Relaxed structures: amorphous Ta46Ti44Ni10

A learned potential made each cell by melting and quenching, and DFT then relaxed it at 0 K.

A cell of the glass, with its volume free (10 Ni, 46 Ta and 44 Ti atoms), relaxed in r2SCAN:
100
Lattice="11.9396 0 0 0 11.9396 0 0 0 11.9396" pbc="T T T"
Ti 4.258 1.61 0.215
Ti 8.148 5.15 0.344
Ti 10.837 6.443 0.34
Ni 5.663 9.044 0.379
Ti 11.341 11.213 0.359
Ta 0.738 8.66 0.48
Ti 8.043 2.525 0.799
Ta 0.84 4.021 1.034
Ti 3.441 8.617 1.022
Ni 6.268 11.44 0.973
Ta 5.489 4.039 1.116
Ti 1.468 1.057 1.153
Ti 10.725 1.772 1.314
Ti 8.684 11.827 1.49
Ti 3.234 5.776 1.945
Ta 7.713 9.365 1.88
Ta 3.876 11.62 1.958
Ni 0.304 6.334 2.119
Ta 6.07 6.785 2.307
Ta 1.342 10.371 2.441
Ta 6.123 1.622 2.505
Ta 3.111 2.737 2.515
Ti 10.706 9.081 2.519
Ta 10.484 4.28 2.568
Ti 8.974 6.859 2.836
Ti 7.747 4.317 2.894
Ni 0.499 2.458 3.134
Ti 4.965 9.525 3.076
Ti 1.653 7.915 3.181
Ta 11.054 11.906 3.379
Ni 6.646 11.244 3.511
Ta 8.948 1.741 3.766
Ta 4.793 4.323 3.825
Ta 1.398 4.821 3.996
Ti 1.788 0.467 4.058
Ni 11.342 6.853 4.308
Ti 4.487 0.776 4.425
Ti 8.897 10.424 4.373
Ti 4.211 7.259 4.451
Ti 6.85 8.421 4.507
Ni 6.724 2.806 4.617
Ta 11.768 9.539 5.028
Ti 10.013 5.032 5.123
Ta 6.99 5.577 5.089
Ta 2.746 9.936 5.083
Ta 11.439 2.474 5.383
Ta 2.395 2.692 5.477
Ti 1.521 7.211 5.69
Ta 9.123 7.884 5.729
Ta 6.984 0.429 5.869
Ti 5.282 10.158 5.968
Ta 9.844 0.349 6.085
Ti 5.077 2.756 6.255
Ta 3.596 5.338 6.273
Ta 8.347 2.92 6.472
Ta 0.763 11.734 6.552
Ta 0.591 4.599 6.749
Ti 3.663 0.593 6.798
Ta 6.451 7.306 7.124
Ta 3.778 8.142 7.24
Ta 7.802 10.037 7.212
Ta 11.142 7.053 7.319
Ta 8.707 5.498 7.511
Ta 10.543 9.969 7.538
Ti 1.222 9.166 7.579
Ti 6.078 4.577 7.659
Ti 1.221 1.98 8.008
Ni 6.01 2.012 8.329
Ta 10.516 3.138 8.313
Ti 3.281 3.635 8.297
Ti 1.707 6.59 8.414
Ti 3.082 10.771 8.395
Ni 10.983 0.628 8.465
Ta 8.276 0.672 8.469
Ti 5.757 11.366 8.56
Ta 8.746 8.144 8.952
Ta 4.184 6.066 9.18
Ta 5.752 8.566 9.503
Ta 8.109 3.35 9.611
Ti 0.525 11.144 9.581
Ti 3.52 1.225 9.685
Ti 7.034 5.991 9.73
Ti 0.635 4.532 9.782
Ti 10.016 5.926 9.832
Ta 11.798 8.274 9.846
Ni 9.871 10.649 9.766
Ti 2.873 8.583 10.116
Ti 5.456 3.596 10.257
Ti 0.507 1.898 10.679
Ti 7.585 10.435 10.695
Ta 9.629 1.031 10.788
Ti 6.661 1.043 10.906
Ti 4.734 10.83 10.969
Ta 2.988 3.869 11.303
Ta 10.43 3.77 11.407
Ta 1.924 6.408 11.487
Ti 2.363 11.001 11.607
Ta 4.924 6.495 11.657
Ta 9.869 9.05 11.702
Ta 7.683 7.604 11.784

A cell of the glass, with its volume free (10 Ni, 46 Ta and 44 Ti atoms), relaxed in r2SCAN:
100
Lattice="11.9614 0 0 0 11.9614 0 0 0 11.9614" pbc="T T T"
Ti 9.045 8.945 0.044
Ti 1.899 11.528 0.007
Ti 11.39 7.699 0.235
Ti 9.306 1.033 0.577
Ti 3.448 5.001 0.837
Ta 5.131 2.704 0.885
Ta 8.208 6.432 1.09
Ti 4.617 7.659 1.184
Ti 2.842 1.567 1.423
Ta 6.804 0.308 1.514
Ni 10.35 3.045 1.488
Ta 2.278 8.874 1.497
Ta 4.304 10.918 1.507
Ti 1.219 6.219 1.646
Ta 7.801 3.288 1.793
Ta 0.813 3.444 1.853
Ti 6.974 8.948 1.997
Ta 11.682 0.858 2.058
Ta 11.861 9.936 2.117
Ti 10.587 5.372 2.163
Ta 5.748 5.268 2.277
Ti 9.293 10.741 2.385
Ti 9.726 8.006 2.829
Ta 1.904 11.454 3.106
Ti 3.456 3.702 3.247
Ni 0.257 7.523 3.348
Ta 8.724 1.157 3.511
Ta 3.333 6.68 3.471
Ti 8.186 5.522 3.738
Ti 4.325 9.414 3.712
Ti 5.99 2.201 3.772
Ta 6.659 10.852 3.883
Ti 0.924 5.035 4.021
Ti 4.049 0.351 4.144
Ta 10.6 3.199 4.206
Ti 6.151 7.411 4.307
Ta 1.329 2.132 4.515
Ta 11.307 0.067 4.586
Ni 7.863 3.399 4.663
Ti 1.817 9.089 4.669
Ni 8.487 8.313 4.79
Ti 11.212 9.271 4.898
Ti 5.469 4.833 4.958
Ta 10.378 6.221 5.065
Ti 8.941 10.74 5.247
Ni 3.787 7.784 5.608
Ta 3.872 2.513 5.748
Ti 2.824 5.215 5.95
Ti 6.143 0.158 6.139
Ti 1.801 0.063 6.329
Ta 0.689 7.085 6.309
Ti 8.677 1.451 6.41
Ta 0.213 4.249 6.444
Ti 7.808 6.11 6.399
Ni 9.428 3.868 6.473
Ti 6.593 9.082 6.458
Ti 3.853 10.063 6.555
Ti 11.314 1.645 6.876
Ta 6.419 3.178 6.87
Ti 9.83 8.341 6.985
Ta 5.179 6.657 7.148
Ni 10.695 11.242 7.077
Ta 0.635 9.706 7.532
Ta 10.192 5.691 7.924
Ta 8.319 10.814 7.899
Ta 4.158 0.958 8.03
Ta 1.806 2.468 8.038
Ta 4.013 4.308 8.021
Ta 2.69 7.932 8.403
Ta 6.874 0.995 8.672
Ti 1.541 5.351 8.737
Ti 8.412 3.369 8.752
Ta 5.62 10.418 8.806
Ta 7.92 8.225 8.873
Ti 6.779 5.504 8.971
Ti 2.826 10.856 9.013
Ta 11.327 3.402 9.134
Ni 5.3 8.037 9.089
Ta 0.432 0.17 9.207
Ti 11.816 7.418 9.237
Ti 9.687 0.945 9.504
Ti 10.334 9.795 9.493
Ti 5.136 2.993 9.879
Ti 4.344 5.896 10.237
Ni 2.674 1.372 10.335
Ta 9.241 6.399 10.446
Ta 1.037 9.461 10.52
Ti 7.895 11.104 10.747
Ti 2.285 3.619 10.813
Ta 4.897 0.246 10.953
Ta 3.852 9.202 11.006
Ta 2.051 6.911 11.117
Ta 7.313 1.956 11.167
Ta 6.56 7.654 11.193
Ti 9.409 3.748 11.312
Ta 0.059 1.959 11.421
Ta 11.81 5.088 11.398
Ta 6.663 4.755 11.539
Ta 10.986 11.23 11.603
Ni 6.14 10 11.923

A cell of the glass, with its volume free (10 Ni, 46 Ta and 44 Ti atoms), relaxed in r2SCAN:
100
Lattice="11.9616 0 0 0 11.9616 0 0 0 11.9616" pbc="T T T"
Ta 3.14 1.771 0.068
Ti 6.046 2.149 0.131
Ti 9.088 9.279 0.148
Ta 2.302 5.082 0.62
Ti 0.642 2.925 0.676
Ti 2.074 8.305 0.662
Ta 0.667 0.066 0.951
Ti 11.683 6.411 1.007
Ti 4.84 6.684 0.967
Ta 6.504 8.981 1.194
Ti 7.277 11.585 1.277
Ta 9.952 11.748 1.299
Ti 3.717 11.245 1.542
Ti 8.388 6.876 1.66
Ti 8.12 2.286 1.765
Ta 11.431 9.152 1.776
Ti 9.762 4.372 1.944
Ta 6.514 4.617 2.035
Ta 4.075 3.393 2.133
Ta 5.625 1.216 2.793
Ti 2.034 1.52 2.801
Ta 3.882 8.701 2.79
Ni 1.715 10.325 2.781
Ti 11.084 1.91 2.88
Ta 8.882 9.55 2.895
Ta 0.452 4.38 3.01
Ti 3.407 5.922 2.994
Ta 1.161 7.443 3.349
Ti 6.157 10.405 3.5
Ta 10.512 6.438 3.561
Ta 6.014 7.191 3.572
Ti 11.424 11.259 3.643
Ta 8.602 0.479 3.7
Ni 3.863 11.304 4.022
Ni 2.595 4.109 4.231
Ti 7.972 5.488 4.267
Ti 7.425 2.796 4.443
Ta 10.967 8.697 4.761
Ti 3.734 1.884 4.875
Ta 5.31 4.52 4.868
Ta 10.204 3.808 5.008
Ti 2.209 9.542 5.007
Ti 8.072 8.282 5.217
Ni 10.727 1.01 5.298
Ti 0.75 2.586 5.255
Ti 1.582 0.113 5.357
Ti 5.121 9.066 5.405
Ta 3.413 6.748 5.539
Ti 0.563 5.65 5.577
Ta 6.646 11.952 5.642
Ti 9.214 10.772 5.66
Ni 11.641 10.579 6.239
Ta 9.823 6.291 6.372
Ti 2.823 4.093 6.518
Ta 6.246 6.691 6.478
Ta 4.155 11.595 6.577
Ti 8.737 1.666 6.695
Ta 5.614 2.338 6.817
Ta 7.672 4.267 6.789
Ta 0.745 8.263 6.926
Ni 9.95 8.823 7.2
Ti 3.415 8.738 7.303
Ta 2.24 1.671 7.493
Ti 6.764 9.594 7.459
Ta 11.567 0.709 7.631
Ti 11.752 3.743 7.703
Ti 1.769 10.947 8.011
Ta 2.014 6.117 8.134
Ta 4.81 4.675 8.241
Ti 8.231 7.406 8.43
Ti 9.274 11.021 8.389
Ta 6.754 0.258 8.523
Ni 11.61 9.873 8.707
Ta 11.248 6.832 8.778
Ti 9.308 4.762 8.895
Ti 5.258 7.69 8.933
Ta 4.428 10.58 9.055
Ta 9.769 1.935 9.186
Ni 6.906 5.506 9.323
Ta 4.212 1.772 9.421
Ta 6.94 2.86 9.37
Ta 2.13 8.634 9.622
Ni 9.531 8.976 9.742
Ta 2.32 3.918 9.848
Ta 0.816 1.719 10.062
Ta 7.057 9.765 10.193
Ti 11.494 4.431 10.535
Ta 3.554 6.415 10.552
Ta 11.004 11.623 10.57
Ni 0.89 6.478 10.784
Ti 8.227 0.397 10.887
Ta 2.403 11.179 10.917
Ti 9.592 6.618 10.986
Ta 11.741 8.82 11.021
Ti 4.987 4.253 11.194
Ti 6.867 7.012 11.177
Ti 5.314 11.784 11.277
Ta 4.418 9.107 11.457
Ti 8.018 4.345 11.564
Ti 10.132 2.271 11.777

A cell of the glass, with its volume free (10 Ni, 46 Ta and 44 Ti atoms), relaxed in r2SCAN:
100
Lattice="11.9664 0 0 0 11.9664 0 0 0 11.9664" pbc="T T T"
Ti 2.102 1.952 0.114
Ni 6.966 4.888 0.27
Ni 8.683 0.528 0.385
Ti 10.944 11.033 0.434
Ta 11.463 3.907 0.463
Ti 3.158 8.136 0.591
Ti 3.658 4.434 0.69
Ti 7.932 7.398 0.794
Ti 5.597 9.071 0.837
Ta 8.655 2.917 0.936
Ti 8.189 10.186 0.949
Ti 0.539 8.652 0.97
Ta 4.225 11.561 0.978
Ta 11.156 1.52 1.682
Ta 11.204 6.278 1.674
Ti 5.47 6.312 1.755
Ti 6.58 0.755 2.19
Ta 3.971 2.136 2.278
Ti 6.295 3.582 2.257
Ta 1.743 0.374 2.421
Ti 2.234 6.339 2.449
Ta 9.968 8.585 2.42
Ta 8.586 5.267 2.46
Ta 1.381 3.414 2.6
Ta 2.652 9.782 2.805
Ta 9.14 11.862 3.028
Ti 11.556 10.731 3.126
Ti 6.38 9.934 3.186
Ti 10.665 3.918 3.391
Ti 7.337 7.378 3.785
Ta 4.368 7.795 3.787
Ti 0.639 8.234 3.838
Ti 8.431 2.282 3.924
Ni 5.969 5.231 3.944
Ta 4.329 11.714 3.929
Ti 3.627 4.5 4.022
Ni 0.658 5.631 3.988
Ta 11.743 1.524 4.262
Ti 10.184 6.537 4.439
Ta 5.538 2.292 4.67
Ti 8.626 9.622 4.69
Ta 2.638 1.895 4.863
Ta 8.089 4.753 5.186
Ta 1.384 11.066 5.175
Ta 6.974 11.85 5.241
Ti 2.473 6.526 5.637
Ti 0.85 4.039 5.734
Ti 10.86 9.146 5.688
Ta 3.618 9.627 5.735
Ta 9.817 0.078 5.774
Ta 6.267 9.161 5.958
Ta 5.524 6.431 6.052
Ni 11.946 6.783 6.122
Ti 10.155 3.049 6.214
Ni 5.758 3.938 6.39
Ta 8.387 7.274 6.608
Ti 4.354 0.563 6.694
Ta 0.537 1.323 6.825
Ti 3.395 3.95 6.811
Ti 7.643 2.263 6.87
Ta 1.264 8.685 7.144
Ta 10.337 5.438 7.502
Ti 11.55 10.828 7.54
Ta 8.689 9.821 7.707
Ti 7.407 4.954 7.842
Ti 3.61 7.899 7.982
Ti 7.241 0.058 8.248
Ti 2.58 2.007 8.316
Ni 4.582 5.411 8.26
Ta 1.523 5.86 8.331
Ti 5.215 10.443 8.272
Ta 9.956 1.202 8.369
Ti 2.348 10.882 8.395
Ta 10.884 7.982 8.466
Ta 11.932 3.405 8.56
Ta 6.209 7.631 8.557
Ta 5.375 2.414 8.658
Ta 8.515 6.658 9.743
Ti 0.812 0.829 9.793
Ti 9.298 3.97 9.773
Ti 11.797 10.263 9.931
Ti 3.43 3.804 10.001
Ta 3.83 0.423 10.133
Ti 6.142 4.76 10.14
Ta 1.572 8.155 10.099
Ta 7.718 1.967 10.161
Ti 9.203 11.23 10.171
Ta 11.346 5.884 10.276
Ti 3.87 6.561 10.407
Ta 7.377 9.219 10.406
Ta 4.306 9.473 10.417
Ni 1.179 3.629 10.584
Ta 10.549 1.802 10.933
Ta 6.365 11.681 11.088
Ni 5.971 7.12 11.278
Ta 10.173 8.418 11.382
Ta 1.814 10.865 11.719
Ti 5.411 2.366 11.789
Ti 1.568 5.85 11.786
Ni 9.351 5.51 11.919

A cell of the glass, with its volume free (10 Ni, 46 Ta and 44 Ti atoms), relaxed in r2SCAN:
100
Lattice="11.9764 0 0 0 11.9764 0 0 0 11.9764" pbc="T T T"
Ta 2.475 8.402 0
Ta 9.504 6.318 0.126
Ti 9.912 9.272 0.069
Ta 9.501 3.276 0.213
Ti 7.253 8.265 0.195
Ta 4.782 6.826 0.611
Ti 4.924 1.796 0.792
Ta 0.146 4.098 1.099
Ni 10.401 11.877 1.244
Ti 0.513 1.066 1.256
Ti 1.255 10.362 1.376
Ta 11.878 7.242 1.476
Ta 7.786 1.067 1.613
Ti 8.129 10.472 1.716
Ti 5.277 11.024 1.72
Ta 7.372 3.749 2.022
Ni 7.143 6.248 2.008
Ni 5.036 4.54 2.066
Ta 2.878 3.36 2.214
Ta 2.698 6.317 2.155
Ta 8.947 7.858 2.363
Ti 2.913 0.419 2.517
Ti 3.867 8.92 2.544
Ti 10.324 2.319 2.562
Ti 9.941 5.055 2.718
Ti 10.916 9.849 2.686
Ti 5.365 1.816 3.246
Ta 6.492 8.809 3.229
Ti 0.74 5.444 3.599
Ti 5.346 6.342 3.593
Ta 1.447 8.76 3.636
Ta 0.767 2.715 3.788
Ti 0.454 11.946 3.832
Ti 9.658 0.084 3.897
Ta 10.9 7.383 4.11
Ti 6.985 11.573 4.102
Ta 8.104 2.424 4.309
Ti 3.331 4.627 4.624
Ni 3.116 7.147 4.6
Ta 4.343 11.009 4.59
Ti 8.05 6.243 4.806
Ti 3.242 1.819 4.899
Ta 8.77 9.458 4.866
Ta 5.891 3.923 4.986
Ni 2.047 11.331 5.35
Ti 5.11 8.299 5.491
Ta 10.641 2.245 5.609
Ti 10.72 4.986 5.636
Ti 11.74 9.669 5.609
Ta 0.952 7.015 6.068
Ti 5.856 1.372 6.168
Ni 10.888 11.713 6.168
Ta 8.449 0.5 6.422
Ta 1.382 4.158 6.399
Ta 1.12 1.437 6.588
Ta 2.656 9.237 6.583
Ta 10.05 7.541 6.664
Ti 8.05 3.271 6.791
Ta 6.227 10.606 6.776
Ti 6.185 5.854 6.928
Ta 3.519 6.134 7.032
Ti 7.437 8.136 7.231
Ti 3.682 0.134 7.339
Ta 3.964 3.186 7.28
Ta 9.334 10.108 7.606
Ni 1.122 11.124 7.614
Ti 8.908 5.38 7.942
Ta 11.418 3.29 8.085
Ta 4.823 8.509 8.25
Ta 0.044 9.002 8.273
Ta 11.801 6.099 8.364
Ti 10.887 0.438 8.516
Ta 6.98 0.831 8.814
Ti 6.278 3.897 8.877
Ta 2.264 7.469 9.151
Ni 4.897 11.12 9.246
Ti 1.776 1.022 9.283
Ta 9.102 2.636 9.284
Ti 2.066 4.036 9.282
Ta 9.458 7.665 9.518
Ti 2.554 10.158 9.488
Ta 7.332 9.833 9.578
Ta 6.763 6.987 9.719
Ti 4.324 5.87 9.762
Ti 4.454 1.74 9.895
Ni 10.198 10.141 9.877
Ni 8.532 4.897 10.282
Ti 11.219 4.864 10.505
Ta 11.518 2.018 10.722
Ti 0.011 8.031 10.821
Ti 0.207 11.219 10.868
Ti 9.171 0.185 10.997
Ta 4.892 9.211 11.07
Ta 7.053 2.399 11.163
Ta 6.338 11.672 11.403
Ti 1.862 5.752 11.511
Ta 2.178 2.387 11.63
Ti 4.121 4.128 11.617
Ti 6.724 5.093 11.694
Ta 3.249 11.618 11.707

A cell of the glass, with its volume free (10 Ni, 46 Ta and 44 Ti atoms), relaxed in r2SCAN:
100
Lattice="11.9708 0 0 0 11.9708 0 0 0 11.9708" pbc="T T T"
Ta 6.207 3.38 0.022
Ta 3.416 7.624 0.039
Ti 9.23 2.249 0.062
Ti 4.972 0.91 0.247
Ni 0.9 7.879 0.253
Ti 6.262 6.454 0.429
Ti 0.614 10.32 0.42
Ta 11.203 5.795 0.986
Ti 3.676 4.999 1.07
Ti 11.717 1.265 1.172
Ta 8.896 7.311 1.248
Ti 7.43 11.737 1.157
Ti 2.362 0.521 1.555
Ta 1.257 3.831 1.78
Ta 8.305 4.474 1.793
Ta 9.622 10.098 1.923
Ni 10.711 3.444 1.972
Ti 6.417 9.108 2.042
Ti 2.893 9.716 2.059
Ti 6.91 2.075 2.448
Ta 1.668 6.702 2.39
Ti 3.812 2.381 2.479
Ta 11.535 8.355 2.566
Ti 9.461 0.871 2.709
Ta 5.603 4.471 2.749
Ta 4.309 7.163 2.849
Ti 5.25 11.71 2.904
Ta 0.241 11.167 3.006
Ta 7.083 6.741 3.261
Ti 9.972 5.965 3.574
Ta 0.631 1.878 3.679
Ni 8.92 8.361 3.922
Ti 3.109 4.671 3.96
Ta 7.782 10.833 4.027
Ta 3.012 0.101 4.226
Ti 10.098 3.109 4.258
Ti 4.373 9.509 4.325
Ti 7.65 4.125 4.449
Ta 0.471 4.988 4.412
Ta 1.551 9.198 4.547
Ti 10.53 9.898 4.83
Ni 2.553 2.533 5.009
Ti 5.122 2.746 5.014
Ta 7.606 1.401 5.144
Ti 10.383 0.631 5.377
Ta 5.298 5.785 5.408
Ta 6.586 8.684 5.52
Ti 2.613 6.864 5.599
Ti 11.417 7.405 5.679
Ta 8.193 6.357 5.789
Ta 0.904 11.835 5.756
Ta 5.519 11.413 5.962
Ti 10.445 4.892 6.249
Ni 2.495 4.471 6.44
Ti 0.375 2.855 6.451
Ni 3.094 10.858 6.565
Ta 8.319 11.31 6.901
Ti 3.625 1.587 6.988
Ta 6.954 3.977 7.026
Ta 8.849 8.578 7.033
Ta 9.311 2.503 7.096
Ta 4.278 8.791 7.122
Ti 1.392 8.792 7.33
Ti 11.061 10.618 7.343
Ti 4.377 4.271 7.719
Ta 0.693 5.678 7.728
Ti 6.512 1.304 7.829
Ti 6.26 6.875 7.772
Ni 11.809 1.206 8.037
Ta 9.051 5.519 8.404
Ta 1.965 0.023 8.47
Ti 3.148 6.665 8.487
Ta 6.643 9.741 8.508
Ta 10.957 7.814 8.59
Ti 1.979 3.248 8.925
Ta 4.643 11.44 9.002
Ti 9.723 0.685 9.063
Ti 10.996 3.613 9.162
Ti 9.276 10.043 9.36
Ti 8.023 2.885 9.579
Ta 4.656 2.232 9.666
Ta 2.853 9.339 9.705
Ti 6.577 5.076 9.756
Ta 0.131 10.34 9.771
Ni 1.081 7.631 9.861
Ti 8.168 7.494 9.966
Ta 5.288 7.926 10.058
Ni 11.157 5.963 10.266
Ta 7.227 0.191 10.359
Ta 4.068 5.079 10.483
Ta 0.194 1.259 10.564
Ti 2.662 11.817 11.021
Ti 1.435 5.368 11.091
Ta 9.009 4.975 11.198
Ni 11.683 3.585 11.545
Ti 10.552 8.499 11.476
Ta 2.615 2.69 11.596
Ta 7.763 9.425 11.624
Ta 9.985 11.573 11.619
Ti 4.96 10.168 11.779
